Relaxed structures from a DFT study of Ta(NMe2)5 adsorbed on bare Co(0001)

They can include metastable forms and reference structures, such as a clean host or a free molecule. Learned potentials proposed many of the starting structures, and made any amorphous part.

The free adsorbate (C10H30N5Ta), relaxed in rev-vdW-DF2:
46
C10H30N5Ta
Ta 0.017 0.037 -0.024
C 0.102 1.59 2.62
N -0.607 0.603 1.827
C -1.719 0.036 2.56
H 0.466 1.18 3.585
H 0.973 1.982 2.077
H -0.561 2.445 2.863
H -2.296 -0.649 1.923
H -2.404 0.825 2.932
H -1.379 -0.535 3.45
C 2.894 -0.911 0.073
N 1.743 -0.587 0.907
C 1.996 -1.005 2.271
H 3.798 -0.376 0.427
H 2.717 -0.628 -0.974
H 3.129 -1.994 0.098
H 1.109 -0.854 2.896
H 2.843 -0.447 2.721
H 2.27 -2.08 2.318
C -2.864 -0.942 -1.029
N -1.957 0.104 -0.599
C -2.708 1.326 -0.339
H -2.335 -1.894 -1.142
H -3.35 -0.692 -1.995
H -3.685 -1.089 -0.295
H -3.214 1.679 -1.26
H -2.046 2.129 0.015
H -3.496 1.172 0.425
C 1.93 2.344 -0.68
N 0.72 1.611 -1.029
C 0.091 2.188 -2.211
H 2.422 1.894 0.191
H 1.698 3.401 -0.444
H 2.649 2.346 -1.522
H 0.768 2.135 -3.085
H -0.837 1.658 -2.457
H -0.152 3.256 -2.048
C -0.122 -1.639 -2.59
N 0.144 -1.643 -1.164
C 0.402 -2.983 -0.679
H -0.362 -0.626 -2.944
H 0.764 -1.996 -3.154
H -0.969 -2.3 -2.868
H -0.487 -3.639 -0.784
H 1.223 -3.467 -1.246
H 0.682 -2.965 0.384

The free adsorbate (C10H30N5Ta), relaxed in vdW-DF2:
46
C10H30N5Ta
Ta 0.01 0.022 -0.014
C 0.102 1.544 2.721
N -0.618 0.58 1.876
C -1.778 0.03 2.589
H 0.426 1.102 3.677
H 0.99 1.923 2.214
H -0.545 2.4 2.963
H -2.348 -0.636 1.941
H -2.448 0.831 2.938
H -1.47 -0.542 3.479
C 2.97 -0.865 0.041
N 1.8 -0.576 0.895
C 2.08 -1.021 2.266
H 3.858 -0.329 0.408
H 2.789 -0.557 -0.989
H 3.215 -1.938 0.038
H 1.2 -0.908 2.895
H 2.908 -0.45 2.715
H 2.379 -2.081 2.285
C -2.936 -0.895 -1.042
N -1.991 0.148 -0.622
C -2.729 1.406 -0.388
H -2.435 -1.856 -1.129
H -3.401 -0.652 -2.01
H -3.756 -1.002 -0.314
H -3.229 1.739 -1.309
H -2.055 2.199 -0.061
H -3.507 1.283 0.38
C 1.911 2.41 -0.646
N 0.724 1.621 -1.035
C 0.132 2.165 -2.275
H 2.37 2 0.25
H 1.634 3.456 -0.45
H 2.659 2.411 -1.451
H 0.852 2.113 -3.104
H -0.759 1.607 -2.553
H -0.146 3.22 -2.143
C -0.186 -1.729 -2.604
N 0.121 -1.693 -1.166
C 0.435 -3.039 -0.669
H -0.462 -0.739 -2.969
H 0.691 -2.071 -3.174
H -1.013 -2.416 -2.837
H -0.43 -3.715 -0.762
H 1.26 -3.492 -1.239
H 0.723 -3.003 0.382
